Relaxed surfaces of PtCoNi (Imm2)

Miller indices refer to the conventional cell with roughly a = 2.6 Å, b = 3.6 Å, c = 7.8 Å. A slab's termination, or an adsorbate's site, needn't be the most stable one. Unless it was free, the lattice is the bulk crystal's, which may come from another functional.

A (110) slab (5 Co, 5 Ni and 5 Pt atoms, net moment 15.8 μB), relaxed in r2SCAN:
15
Lattice="4.4681 0 0 -2.2341 3.9138 0 0 0 22.7271" pbc="T T F"
Pt 4.425 0.001 7.071
Ni 2.145 1.346 7.187
Co -0.095 2.569 7.21
Ni 0.647 1.345 9.236
Co 2.886 2.573 9.223
Pt 0.666 3.908 9.239
Pt 1.368 0.001 11.364
Ni 3.602 1.35 11.364
Co 1.368 2.561 11.364
Ni 2.09 1.345 13.491
Co -0.15 2.573 13.504
Pt 2.07 3.908 13.488
Ni 0.591 1.346 15.54
Co 2.831 2.569 15.517
Pt 2.779 0.001 15.656

A (013) slab (5 Co, 5 Ni and 5 Pt atoms, net moment 15.9 μB), relaxed in r2SCAN with the first 3 atoms held:
15
Lattice="2.6317 0 0 1.3158 6.6824 0 0 0 22.7473" pbc="T T F"
Co 2.632 4.35 11.34
Pt 1.316 2.099 11.372
Ni 1.316 6.528 11.408
Pt 2.632 2.881 7.132
Ni 1.316 0.655 7.197
Co 1.316 5.133 7.215
Co 2.632 1.413 9.215
Ni 1.316 3.593 9.271
Pt 2.632 5.86 9.281
Co 1.316 0.608 13.474
Ni 2.632 2.78 13.53
Pt 1.316 5.046 13.478
Co 1.316 3.536 15.502
Pt 2.632 1.276 15.611
Ni 2.632 5.723 15.591

A (011) slab (4 Co, 4 Ni and 4 Pt atoms, net moment 12.7 μB), relaxed in r2SCAN with the first 4 atoms held:
12
Lattice="2.6317 0 0 1.3158 4.3101 0 0 0 26.2073" pbc="T T F"
Pt 2.632 3.026 11.463
Co 2.632 0.693 12.54
Ni 1.316 2.558 13.668
Pt 1.316 0.229 14.742
Ni 2.632 3.85 7.307
Pt 2.633 1.506 8.096
Co 1.317 3.448 9.293
Ni 1.318 1.052 10.342
Co 2.632 2.206 15.837
Ni 1.324 4.111 16.921
Pt 1.299 1.747 18.091
Co 2.614 3.729 18.937

A (015) slab (8 Co, 8 Ni and 8 Pt atoms, net moment 25.8 μB), relaxed in r2SCAN with the first 10 atoms held:
24
Lattice="2.6317 0 0 1.3158 9.8392 0 0 0 25.3087" pbc="T T F"
Pt 1.316 3.413 10.498
Ni 2.632 1.22 11.017
Co 2.632 8.917 11.419
Pt 1.316 6.726 11.934
Ni 2.632 4.533 12.453
Co 1.316 2.391 12.855
Pt 2.632 0.2 13.371
Ni 2.632 7.846 13.89
Co 1.316 5.704 14.292
Pt 2.632 3.513 14.807
Co 1.33 8.66 7.304
Pt 2.641 6.525 7.636
Ni 1.32 4.397 8.155
Co 2.639 2.31 8.619
Pt 1.33 0.154 8.992
Ni 1.32 7.748 9.578
Co 2.633 5.586 9.992
Ni 1.32 1.317 15.312
Co 1.305 9.029 15.736
Pt 2.624 6.77 16.285
Ni 1.314 4.605 16.755
Co 2.608 2.513 17.111
Pt 1.288 0.384 17.683
Ni 1.293 8.082 18.018
